Relaxed structures from a DFT study of a Ga vacancy near the interface of Al2O3 on GaN(0001)

They can include metastable forms and reference structures, such as a clean host or a free molecule. Learned potentials proposed many of the starting structures, and made any amorphous part.

A periodic cell (Al52Ga74H4N75O79, charge +3), relaxed in HSE06:
284
Lattice="11.4785 0 0 -0.4415 11.47 0 -0.3313 -0.3754 23.6772" pbc="T T T"
N 0.774 10.109 0.019
N 8.732 2.444 0.116
N 2.604 4.047 0.077
N 10.962 4.764 0.086
N 6.518 0.132 0.234
N 0.32 1.694 0.185
N 3.869 9.401 0.18
N 1.727 7.075 0.255
N 10.042 7.847 0.255
N 9.11 10.809 0.28
N 5.017 6.448 0.405
N 6.785 8.258 0.356
Ga 5.099 1.434 0.68
Ga 2.153 2.222 0.7
Ga 2.509 10.659 0.737
Ga 10.48 3.001 0.789
Ga 7.247 3.394 0.797
Ga 4.376 4.503 0.823
Ga 1.289 5.245 0.783
Ga 0.377 8.406 0.819
Ga 10.934 11.331 0.791
Ga 8.29 0.652 0.854
Ga 9.973 6.115 0.923
N 6.392 6.897 0.93
Ga 3.489 7.655 0.876
Ga 8.638 8.994 0.923
Ga 5.595 9.807 0.874
N 6.421 6.887 2.451
N 5.157 1.475 2.655
N 2.087 2.232 2.662
N 10.479 2.992 2.718
N 7.366 3.756 2.651
N 4.281 4.524 2.736
N 1.192 5.288 2.72
N 9.592 6.043 2.741
N 0.314 8.353 2.746
N 2.502 10.657 2.697
N 10.918 11.393 2.724
N 8.258 0.717 2.766
N 3.378 7.617 2.78
N 8.685 9.103 2.814
N 5.592 9.906 2.779
Ga 7.775 5.565 3.246
Ga 4.692 6.324 3.332
Ga 6.476 0.226 3.388
Ga 3.396 0.962 3.355
Ga 0.338 1.706 3.365
Ga 8.726 2.493 3.393
Ga 5.585 3.234 3.37
Ga 2.509 3.997 3.375
Ga 10.934 4.742 3.421
Ga 1.624 7.07 3.408
Ga 10.037 7.858 3.431
Ga 6.901 8.636 3.38
Ga 3.815 9.408 3.41
Ga 0.764 10.14 3.407
Ga 9.155 10.909 3.408
N 7.799 5.562 5.199
N 6.494 0.208 5.316
N 3.399 0.96 5.298
N 0.324 1.711 5.308
N 8.714 2.498 5.316
N 5.617 3.245 5.29
N 2.511 4.008 5.313
N 10.913 4.77 5.337
N 4.744 6.321 5.265
N 1.634 7.062 5.337
N 10.037 7.831 5.343
N 6.93 8.6 5.303
N 3.834 9.386 5.334
N 0.756 10.125 5.336
N 9.155 10.904 5.336
Ga 7.381 3.777 5.929
Ga 4.288 4.529 5.923
Ga 9.568 6.044 5.946
Ga 6.5 6.821 5.942
Ga 11.365 -0.066 6.001
Ga 8.262 0.704 5.973
Ga 5.159 1.465 5.964
Ga 2.079 2.222 5.984
Ga 10.488 2.977 5.987
Ga 1.2 5.284 6.002
Ga 3.406 7.592 5.953
Ga 0.325 8.345 6.005
Ga 8.71 9.117 5.974
Ga 5.605 9.893 5.963
Ga 2.511 10.656 5.991
N -0.094 -0.08 7.943
N 8.275 0.692 7.908
N 5.156 1.468 7.894
N 2.077 2.216 7.932
N 10.501 2.968 7.928
N 7.393 3.767 7.867
N 4.295 4.533 7.854
N 9.577 6.036 7.885
N 6.519 6.832 7.869
N 3.409 7.588 7.889
N 0.329 8.331 7.94
N 8.738 9.113 7.909
N 5.614 9.899 7.895
N 2.509 10.645 7.924
N 1.197 5.278 7.952
Ga 8.717 2.478 8.53
Ga 5.617 3.253 8.498
Ga 2.553 3.996 8.54
Ga 7.816 5.546 8.546
Ga 4.749 6.317 8.487
Ga 6.956 8.635 8.514
Ga 3.844 9.382 8.539
Ga 6.497 0.22 8.555
Ga 3.403 0.945 8.587
Ga 0.328 1.683 8.63
Ga 10.883 4.765 8.565
Ga 1.66 7.072 8.577
Ga 10.042 7.807 8.566
Ga 0.769 10.103 8.627
Ga 9.176 10.902 8.582
N 5.619 3.262 10.422
N 4.769 6.331 10.406
N 6.976 8.683 10.439
N 6.484 0.265 10.495
N 3.387 0.93 10.533
N 8.729 2.48 10.457
N 2.589 3.989 10.495
N 10.864 4.759 10.531
N 7.791 5.547 10.496
N 10.054 7.772 10.512
N 3.841 9.391 10.474
N 9.209 10.909 10.526
N 0.328 1.649 10.617
N 1.69 7.038 10.553
N 0.786 10.034 10.586
Ga 7.379 3.732 11.043
Ga 1.21 5.226 10.996
Ga 10.461 2.945 11.132
Ga 4.368 4.565 11.062
Ga 6.498 6.887 11.058
Ga 3.482 7.605 11.077
Ga 8.765 9.131 11.073
Ga 5.619 9.943 11.056
Ga 8.273 0.7 11.164
Ga 5.136 1.524 11.153
Ga 2.11 2.22 11.173
Ga 9.522 6.036 11.215
Ga 0.327 8.243 11.235
Ga 2.525 10.621 11.222
Ga -0.518 11.286 11.314
H 8.332 0.704 12.707
O 1.071 5.022 12.829
O 6.573 7.411 12.824
O 4.794 1.887 12.947
O 7.32 3.358 12.862
O 4.783 4.76 12.913
O 3.904 7.532 12.876
O 9.082 8.996 12.906
O 5.329 10.04 12.87
O 1.843 2.435 13.013
O 10.403 3.003 13.076
O 9.015 6.159 13.066
O 0.231 7.854 13.136
O -0.241 10.731 13.13
O 2.549 10.823 13.107
Al 8.137 7.707 13.617
Al 5.617 3.269 13.729
Al 0.539 3.555 13.756
Al 5.295 8.434 13.787
Al 8.727 2.873 13.881
Al 4.082 6.089 13.875
Al 0.87 6.391 13.916
Al 4.166 10.955 13.942
Al 10.588 9.215 14.043
Al 1.146 11.075 14.363
Al 2.865 2.338 14.471
O 2.477 6.176 14.712
O 8.696 1.322 14.793
Al 9.37 5.727 14.772
O 6.979 8.637 14.838
O -0.275 5.303 14.857
O 5.571 0.485 15.037
O 4.137 3.511 14.97
O 9.648 7.612 15.021
O 4.285 9.459 14.972
O 8.997 4.049 15.14
O 5.093 6.864 15.074
O 3.097 0.705 15.215
O 6.707 2.969 15.204
O 0.481 0.73 15.294
O 1.38 3.118 15.32
O 0.691 9.532 15.259
O 9.462 10.249 15.256
Al 10.197 0.512 15.42
Al 7.054 1.186 15.615
O 7.609 5.981 15.688
Al 7.943 9.682 15.916
Al 6.521 7.336 16.101
Al 7.503 4.241 16.236
Al 2.537 6.527 16.439
Al 4.532 0.846 16.506
Al -0.077 5.212 16.646
O 7.249 11.102 16.584
Al 0.659 2.051 16.657
Al 4.291 3.93 16.666
Al 4.134 9.195 16.657
O 10.36 1.583 16.835
O 0.823 6.714 16.77
Al 9.591 7.672 16.815
O 2.706 8.214 16.868
Al 0.962 8.856 16.885
O 9.843 5.95 17.119
O 7.992 8.319 17.07
O 6.166 1.457 17.241
O 5.89 4.508 17.238
O 3.799 2.355 17.303
O 3.199 5.192 17.396
O 5.39 8.084 17.365
O 0.176 3.721 17.545
O 10.735 8.787 17.517
O 4.032 10.767 17.496
O 8.549 3.868 17.75
Al 7.111 0.324 18.103
Al 9.479 2.437 18.059
O 1.486 1.477 18.24
O 1.548 9.793 18.46
Al 9.125 5.423 18.699
O 8.483 1.132 18.772
Al 3.239 2.289 18.968
Al 5.84 4.628 18.994
Al 5.091 7.673 19.056
Al 1.495 -0.077 19.183
Al 10.213 9.202 19.185
O 5.917 10.75 19.318
O -0.671 10.971 19.276
Al 0.341 3.434 19.379
Al 2.959 5.337 19.376
O 4.67 5.996 19.369
O 9.639 7.196 19.382
Al 4.091 10.639 19.374
O 10.521 2.211 19.508
O 2.188 3.701 19.486
O 7.466 5.222 19.538
O 1.668 6.615 19.488
O 3.771 8.794 19.484
O 3.392 0.584 19.613
O 10.68 4.914 19.627
O 8.657 10.082 19.558
Al 9.853 0.469 19.704
O 4.847 3.317 19.68
Al 1.953 8.44 19.659
Al -0.175 6.659 19.938
O 6.501 8.005 20.017
Al 7.071 9.622 19.98
O 0.138 8.5 20.129
O 1.565 -0.3 21.117
Al 7.598 5.093 21.272
O 3.98 10.624 21.344
O 9.285 0.6 21.448
O 6.72 2.083 21.353
O 0.56 3.559 21.356
O 3.166 5.157 21.43
Al 5.239 2.954 21.5
O 2.043 8.632 21.488
Al 3.155 0.451 21.637
O 3.452 2.281 21.553
O 8.886 3.894 21.634
O 5.919 4.78 21.733
O 10.873 6.305 21.679
Al 0.477 9.572 21.744
Al 2.285 3.649 21.829
Al 10.62 4.507 21.822
O 4.811 7.61 21.808
O 10.014 9.211 21.76
O 7.203 9.589 21.79
Al 8.323 2.107 21.901
O 7.979 6.722 21.895
Al 6.591 7.908 21.966
Al 3.658 9.003 21.996
Al 4.582 5.89 22.149
Al 9.617 7.473 22.075
Al 8.745 10.408 22.123
H -0.027 1.308 22.843
H 6.197 -0.281 22.892
H 1.395 6.742 22.914
N 3.059 0.53 23.633
N 5.244 2.864 23.667

A periodic cell (Al52Ga74H4N75O79, charge +2, net moment 1 μB), relaxed in HSE06:
284
Lattice="11.4785 0 0 -0.4415 11.47 0 -0.3313 -0.3754 23.6772" pbc="T T T"
N 2.465 3.978 0.046
N 0.781 10.127 0.039
N 8.689 2.479 0.12
N 10.868 4.814 0.105
N 0.281 1.717 0.192
N 4.574 6.217 0.196
N 3.89 9.365 0.196
N 6.522 0.107 0.26
N 1.609 7.088 0.253
N 10.044 7.894 0.309
N 9.14 10.894 0.287
N 6.966 8.34 0.459
Ga 5.1 1.428 0.677
Ga 2.121 2.2 0.695
Ga 4.254 4.489 0.745
Ga 2.537 10.636 0.748
Ga 10.442 3.031 0.794
Ga 7.193 3.44 0.799
Ga 1.235 5.254 0.772
Ga 3.455 7.555 0.797
Ga 10.957 11.37 0.804
Ga 8.279 0.692 0.868
Ga 0.368 8.428 0.852
Ga 5.612 9.773 0.918
Ga 9.852 6.162 0.96
Ga 8.727 9.13 0.97
N 7.061 7.085 1.145
N 6.657 7.001 2.508
N 11.399 -0.045 2.74
N 5.182 1.489 2.659
N 2.11 2.243 2.666
N 10.494 3.018 2.727
N 7.386 3.8 2.658
N 4.307 4.527 2.707
N 1.219 5.299 2.719
N 3.421 7.624 2.743
N 2.537 10.665 2.709
N 8.281 0.747 2.784
N 9.643 6.072 2.804
N 0.353 8.378 2.778
N 5.63 9.923 2.819
N 8.76 9.172 2.862
Ga 4.758 6.339 3.23
Ga 7.843 5.585 3.318
Ga 6.495 0.251 3.4
Ga 3.422 0.976 3.353
Ga 0.364 1.739 3.372
Ga 8.738 2.528 3.399
Ga 5.601 3.259 3.358
Ga 2.545 4.017 3.361
Ga 10.971 4.767 3.431
Ga 1.674 7.079 3.397
Ga 3.846 9.4 3.4
Ga 0.799 10.164 3.42
Ga 9.201 10.966 3.44
Ga 10.083 7.889 3.465
Ga 6.983 8.716 3.454
N 4.8 6.343 5.211
N 6.523 0.229 5.331
N 3.428 0.976 5.302
N 0.352 1.734 5.318
N 8.741 2.519 5.328
N 5.65 3.262 5.288
N 2.545 4.027 5.309
N 7.843 5.573 5.254
N 1.672 7.075 5.336
N 3.867 9.399 5.334
N 10.948 4.786 5.354
N 10.073 7.853 5.377
N 6.978 8.637 5.359
N 0.786 10.146 5.352
N 9.191 10.936 5.368
Ga 7.407 3.79 5.947
Ga 4.326 4.559 5.897
Ga 6.534 6.842 5.948
Ga 3.452 7.597 5.931
Ga -0.076 -0.041 6.017
Ga 8.289 0.728 5.988
Ga 5.185 1.487 5.965
Ga 2.112 2.243 5.981
Ga 10.517 2.997 5.997
Ga 1.236 5.299 6.003
Ga 9.611 6.062 5.972
Ga 0.368 8.36 6.012
Ga 8.758 9.145 6.008
Ga 5.63 9.917 5.978
Ga 2.546 10.669 5.991
N 4.322 4.551 7.839
N 8.299 0.705 7.924
N 5.18 1.483 7.898
N 2.103 2.231 7.931
N 10.525 2.981 7.94
N 7.418 3.779 7.883
N 9.608 6.05 7.909
N 6.548 6.846 7.879
N 3.441 7.597 7.878
N 8.772 9.127 7.939
N 5.639 9.914 7.911
N 2.538 10.657 7.927
N -0.067 -0.065 7.958
N 1.224 5.29 7.958
N 0.36 8.342 7.95
Ga 8.741 2.491 8.54
Ga 5.638 3.271 8.496
Ga 2.584 4.009 8.535
Ga 4.777 6.329 8.488
Ga 6.984 8.647 8.523
Ga 3.869 9.388 8.539
Ga 6.518 0.234 8.564
Ga 3.426 0.959 8.586
Ga 0.357 1.699 8.637
Ga 10.911 4.778 8.579
Ga 7.846 5.56 8.56
Ga 1.693 7.083 8.576
Ga 10.075 7.817 8.589
Ga 0.797 10.113 8.629
Ga 9.203 10.916 8.598
N 5.635 3.274 10.418
N 4.79 6.338 10.405
N 6.997 8.686 10.449
N 6.5 0.268 10.505
N 3.402 0.941 10.532
N 8.746 2.487 10.466
N 2.611 3.995 10.491
N 10.884 4.767 10.545
N 7.818 5.555 10.512
N 10.077 7.775 10.535
N 3.861 9.394 10.475
N 9.225 10.912 10.541
N 0.35 1.656 10.622
N 1.711 7.048 10.553
N 0.807 10.039 10.586
Ga 7.394 3.741 11.047
Ga 1.234 5.234 10.993
Ga 10.481 2.951 11.135
Ga 4.385 4.574 11.065
Ga 6.519 6.89 11.066
Ga 3.501 7.607 11.082
Ga 8.782 9.131 11.094
Ga 5.639 9.942 11.062
Ga 8.29 0.707 11.169
Ga 5.153 1.534 11.151
Ga 2.129 2.231 11.189
Ga 0.349 8.252 11.249
Ga 2.546 10.629 11.21
Ga -0.058 -0.18 11.312
Ga 9.543 6.04 11.258
H 8.347 0.711 12.71
O 1.111 5.028 12.821
O 6.594 7.394 12.832
O 4.803 1.897 12.931
O 7.313 3.359 12.86
O 4.779 4.767 12.915
O 3.906 7.517 12.879
O 9.088 8.972 12.923
O 5.345 10.008 12.877
O 1.834 2.449 13.028
O 10.402 2.997 13.069
O 9.041 6.144 13.116
O -0.235 10.713 13.111
O 2.563 10.826 13.095
O 0.238 7.851 13.152
Al 8.155 7.679 13.649
Al 5.602 3.272 13.723
Al 0.518 3.587 13.769
Al 5.311 8.397 13.799
Al 8.724 2.866 13.862
Al 4.06 6.079 13.895
Al 0.863 6.38 13.919
Al 4.172 10.903 13.934
Al 10.587 9.199 14.063
Al 1.146 11.102 14.33
Al 2.83 2.353 14.501
O 2.458 6.187 14.737
O 8.672 1.313 14.776
O -0.268 5.23 14.806
Al 9.36 5.724 14.873
O 6.983 8.613 14.85
O 5.542 0.455 15.026
O 4.107 3.532 14.961
O 4.27 9.424 14.972
O 8.966 4.019 15.133
O 5.092 6.863 15.068
O 9.654 7.612 15.088
O 3.056 0.713 15.22
O 0.449 0.753 15.225
O 6.66 2.934 15.198
O 0.717 9.579 15.244
O 9.464 10.24 15.231
O 1.354 3.129 15.344
Al 10.173 0.495 15.382
Al 7.033 1.15 15.6
O 7.554 5.942 15.682
Al 7.977 9.631 15.927
Al 6.516 7.32 16.116
Al 7.46 4.201 16.217
Al 4.51 0.817 16.5
Al 2.464 6.495 16.477
Al 0.635 1.99 16.644
Al -0.088 5.085 16.595
O 7.249 11.059 16.564
Al 4.274 3.918 16.665
Al 4.105 9.153 16.657
O 10.343 1.477 16.841
O 0.769 6.573 16.824
O 9.787 5.815 16.941
O 2.64 8.202 16.865
Al 0.978 8.995 16.885
Al 9.624 7.604 16.969
O 7.991 8.277 17.084
O 6.152 1.405 17.228
O 5.869 4.481 17.241
O 3.795 2.334 17.28
O 3.182 5.167 17.398
O 5.363 8.06 17.37
O 0.073 3.608 17.525
O 10.759 8.87 17.455
O 4.002 10.733 17.489
O 8.5 3.789 17.722
Al 9.484 2.393 18.031
Al 7.109 0.28 18.085
O 1.5 1.406 18.172
O 1.542 9.806 18.486
Al 9.091 5.341 18.58
O 8.469 1.102 18.761
Al 3.213 2.273 18.939
Al 5.804 4.619 18.999
O 9.672 7.176 19.015
Al 5.082 7.658 19.071
Al 10.248 9.277 19.122
Al 1.506 -0.066 19.203
O 5.911 10.711 19.307
O -0.671 11.005 19.288
Al 0.277 3.448 19.377
O 2.11 3.652 19.41
Al 2.918 5.296 19.381
O 4.642 5.988 19.354
Al 4.078 10.617 19.377
O 10.497 2.193 19.508
O 10.635 4.921 19.514
O 7.46 5.221 19.491
O 1.631 6.61 19.466
O 3.748 8.771 19.483
O 3.379 0.573 19.612
O 8.667 10.06 19.554
Al 9.831 0.474 19.716
O 4.795 3.295 19.652
Al 1.926 8.414 19.666
Al -0.231 6.65 19.829
O 6.499 7.986 20.024
Al 7.077 9.595 19.985
O 0.082 8.487 20.106
O 1.552 -0.302 21.129
Al 7.561 5.107 21.234
O 6.68 2.069 21.332
O 0.483 3.613 21.326
O 3.091 5.101 21.273
O 3.961 10.606 21.342
O 9.251 0.608 21.447
O 3.402 2.275 21.545
Al 5.201 2.952 21.492
O 2.019 8.626 21.489
O 8.841 3.897 21.609
O 10.745 6.315 21.573
Al 3.145 0.444 21.652
O 5.872 4.775 21.653
Al 2.214 3.636 21.819
O 4.827 7.606 21.837
O 10.008 9.217 21.796
Al 0.463 9.573 21.766
O 7.213 9.58 21.795
Al 8.275 2.116 21.902
Al 10.548 4.529 21.861
O 7.978 6.725 21.892
Al 6.592 7.897 22.018
Al 3.652 8.982 22.012
Al 4.464 5.854 22.11
Al 8.739 10.425 22.139
Al 9.598 7.497 22.163
H -0.064 1.329 22.85
H 6.203 -0.311 22.918
H 1.302 6.753 22.914
N 3.054 0.513 23.642
N 5.205 2.84 23.653

A periodic cell (Al52Ga74H4N75O79, charge +1), relaxed in HSE06:
284
Lattice="11.4785 0 0 -0.4415 11.47 0 -0.3313 -0.3754 23.6772" pbc="T T T"
N 0.802 10.098 0.042
N 8.723 2.492 0.123
N 2.493 3.975 0.08
N 10.923 4.808 0.136
N 6.542 0.192 0.247
N 0.305 1.699 0.206
N 4.587 6.211 0.163
N 4.002 9.357 0.217
N 1.632 7.095 0.288
N 9.941 7.887 0.324
N 9.149 10.9 0.276
N 7.622 5.616 0.41
N 6.958 6.509 0.579
Ga 5.123 1.449 0.7
Ga 2.138 2.181 0.72
Ga 10.469 3.017 0.816
Ga 7.244 3.486 0.824
Ga 4.283 4.485 0.788
Ga 1.265 5.253 0.816
Ga 2.588 10.604 0.761
Ga 10.955 11.338 0.81
Ga 8.305 0.714 0.869
Ga 3.509 7.564 0.852
Ga 0.318 8.41 0.862
Ga 8.459 9.135 0.929
Ga 5.831 9.775 0.867
Ga 9.87 6.13 0.989
N 5.181 1.45 2.679
N 2.106 2.203 2.684
N 10.496 2.983 2.747
N 7.39 3.726 2.719
N 4.296 4.488 2.741
N 2.54 10.622 2.714
N 10.948 11.38 2.747
N 8.288 0.707 2.787
N 1.218 5.267 2.752
N 9.625 6.024 2.83
N 3.424 7.572 2.782
N 0.332 8.339 2.785
N 8.711 9.109 2.845
N 5.652 9.865 2.8
N 6.535 6.809 2.892
Ga 6.504 0.187 3.392
Ga 3.426 0.935 3.361
Ga 0.355 1.695 3.381
Ga 8.734 2.481 3.422
Ga 5.606 3.221 3.385
Ga 2.546 3.98 3.384
Ga 7.803 5.537 3.413
Ga 4.787 6.294 3.358
Ga 1.671 7.055 3.411
Ga 3.876 9.357 3.388
Ga 0.795 10.122 3.418
Ga 9.176 10.891 3.425
Ga 10.96 4.739 3.453
Ga 10.042 7.853 3.453
Ga 6.943 8.557 3.462
N 6.518 0.193 5.335
N 3.421 0.94 5.313
N 0.345 1.695 5.33
N 5.64 3.228 5.324
N 2.533 3.984 5.335
N 4.74 6.289 5.339
N 3.864 9.363 5.339
N 8.742 2.471 5.355
N 10.947 4.749 5.379
N 7.862 5.505 5.357
N 1.655 7.047 5.355
N 10.058 7.816 5.38
N 6.969 8.609 5.409
N 0.782 10.111 5.356
N 9.187 10.891 5.366
Ga 4.307 4.51 5.947
Ga 6.521 6.799 5.947
Ga 11.391 -0.081 6.011
Ga 8.287 0.681 5.986
Ga 5.182 1.449 5.969
Ga 2.103 2.203 5.989
Ga 10.512 2.96 6.01
Ga 7.406 3.738 5.984
Ga 1.232 5.267 6.014
Ga 9.611 6.027 6
Ga 3.43 7.57 5.964
Ga 0.347 8.328 6.01
Ga 8.74 9.106 6.011
Ga 5.63 9.878 5.982
Ga 2.544 10.631 5.987
N 8.295 0.673 7.93
N 5.173 1.452 7.909
N 2.095 2.202 7.945
N 7.413 3.738 7.924
N 4.31 4.51 7.887
N 9.611 6.025 7.941
N 6.54 6.814 7.902
N 3.423 7.579 7.914
N 5.628 9.889 7.925
N 2.53 10.633 7.933
N -0.074 -0.091 7.963
N 10.521 2.953 7.96
N 1.219 5.263 7.977
N 0.349 8.318 7.957
N 8.77 9.1 7.953
Ga 5.631 3.236 8.514
Ga 4.769 6.304 8.489
Ga 6.976 8.617 8.515
Ga 3.861 9.369 8.545
Ga 6.513 0.206 8.563
Ga 3.42 0.933 8.59
Ga 0.352 1.67 8.642
Ga 8.738 2.455 8.553
Ga 2.571 3.978 8.553
Ga 10.907 4.752 8.592
Ga 7.84 5.534 8.562
Ga 1.679 7.061 8.585
Ga 10.069 7.795 8.598
Ga 0.791 10.089 8.624
Ga 9.196 10.887 8.595
N 5.631 3.256 10.437
N 4.782 6.322 10.413
N 6.993 8.67 10.448
N 6.497 0.252 10.505
N 3.398 0.931 10.542
N 8.744 2.462 10.483
N 2.6 3.976 10.512
N 7.815 5.538 10.523
N 10.074 7.761 10.548
N 3.853 9.383 10.485
N 9.221 10.897 10.541
N 0.349 1.639 10.636
N 10.879 4.748 10.563
N 1.699 7.034 10.566
N 0.803 10.025 10.588
Ga 7.393 3.725 11.043
Ga 1.228 5.22 11
Ga 5.637 9.926 11.048
Ga 10.478 2.933 11.139
Ga 4.377 4.56 11.063
Ga 6.513 6.875 11.06
Ga 3.492 7.592 11.074
Ga 8.776 9.117 11.086
Ga 8.283 0.683 11.176
Ga 5.154 1.516 11.153
Ga 2.124 2.217 11.207
Ga 2.54 10.619 11.207
Ga 9.536 6.027 11.261
Ga 0.343 8.243 11.251
Ga -0.507 11.276 11.305
H 8.326 0.668 12.719
O 1.116 5.032 12.832
O 6.584 7.396 12.826
O 4.826 1.881 12.938
O 7.317 3.37 12.863
O 4.766 4.762 12.915
O 3.887 7.512 12.876
O 9.083 8.979 12.92
O 5.346 10.006 12.864
O 1.828 2.459 13.053
O 10.399 3.004 13.077
O 9.036 6.156 13.125
O -0.241 10.714 13.107
O 2.559 10.854 13.093
O 0.239 7.865 13.165
Al 8.143 7.689 13.637
Al 5.601 3.28 13.713
Al 0.506 3.6 13.776
Al 5.293 8.394 13.779
Al 8.727 2.892 13.863
Al 4.043 6.075 13.893
Al 0.858 6.388 13.919
Al 4.181 10.918 13.904
Al 10.577 9.205 14.06
Al 1.14 11.134 14.308
Al 2.807 2.389 14.537
O 8.67 1.338 14.771
O -0.28 5.245 14.803
O 2.445 6.202 14.751
O 6.979 8.633 14.838
Al 9.355 5.75 14.882
O 4.242 9.432 14.938
O 5.535 0.456 15.021
O 4.102 3.554 14.967
O 5.094 6.864 15.04
O 8.977 4.033 15.144
O 9.669 7.637 15.094
O 0.431 0.79 15.184
O 3.033 0.751 15.236
O 6.657 2.961 15.193
O 0.728 9.634 15.25
O 9.457 10.249 15.225
Al 10.16 0.502 15.369
O 1.33 3.164 15.377
Al 7.024 1.173 15.577
O 7.55 5.954 15.662
Al 7.966 9.652 15.925
Al 6.513 7.332 16.081
Al 7.469 4.216 16.224
Al 4.497 0.838 16.485
Al 2.437 6.489 16.495
Al 0.625 1.964 16.643
Al -0.122 5.04 16.588
Al 4.067 9.177 16.617
O 7.252 11.096 16.556
Al 4.302 3.939 16.671
O 10.348 1.409 16.866
O 9.771 5.838 16.924
O 0.774 6.463 16.909
O 2.6 8.214 16.853
Al 0.999 9.106 16.897
Al 9.638 7.631 16.978
O 7.988 8.29 17.071
O 6.14 1.45 17.196
O 3.8 2.36 17.275
O 5.892 4.5 17.259
O 5.334 8.083 17.293
O 3.227 5.197 17.404
O -0.045 3.55 17.525
O 10.797 8.891 17.453
O 3.973 10.751 17.459
O 8.517 3.813 17.722
Al 9.572 2.456 18.014
Al 7.139 0.382 18.061
O 1.515 1.405 18.151
O 1.563 9.848 18.502
Al 9.103 5.369 18.573
O 8.49 1.189 18.752
Al 3.231 2.305 18.937
Al 5.818 4.631 19.023
O 9.693 7.211 18.997
Al 5.044 7.675 18.968
Al 10.297 9.316 19.12
Al 1.537 -0.028 19.233
O 5.909 10.797 19.244
O -0.63 11.036 19.334
Al 0.284 3.481 19.4
O 2.103 3.678 19.355
Al 2.927 5.307 19.379
O 4.658 6.018 19.36
O 3.762 8.8 19.437
O 8.701 10.122 19.372
Al 4.082 10.65 19.352
O 10.534 2.212 19.533
O 10.665 4.959 19.477
O 7.48 5.243 19.496
O 1.664 6.635 19.487
O 3.393 0.605 19.608
Al 9.847 0.508 19.687
O 4.786 3.313 19.652
Al 1.952 8.437 19.677
Al -0.214 6.672 19.825
O 6.517 8.07 19.806
Al 7.122 9.69 19.804
O 0.118 8.505 20.112
O 1.591 -0.294 21.148
Al 7.588 5.102 21.239
O 6.715 2.132 21.315
O 0.516 3.667 21.33
O 3.105 5.102 21.267
O 3.989 10.618 21.321
O 9.248 0.612 21.416
Al 5.215 2.968 21.526
O 2.074 8.646 21.494
O 3.411 2.29 21.556
O 8.884 3.925 21.617
O 5.877 4.796 21.599
O 10.724 6.337 21.571
Al 6.621 7.961 21.599
O 7.247 9.621 21.609
Al 3.172 0.453 21.684
O 7.951 6.8 21.787
O 4.905 7.626 21.789
O 9.999 9.234 21.755
Al 0.495 9.58 21.782
Al 8.302 2.13 21.915
Al 2.235 3.652 21.874
Al 10.581 4.554 21.921
Al 3.703 9.01 22.047
Al 4.484 5.871 22.074
Al 8.738 10.446 22.145
Al 9.582 7.528 22.18
H 6.226 -0.227 22.906
H -0.043 1.308 22.865
H 1.337 6.752 22.948
N 3.078 0.5 23.655
N 5.233 2.858 23.665
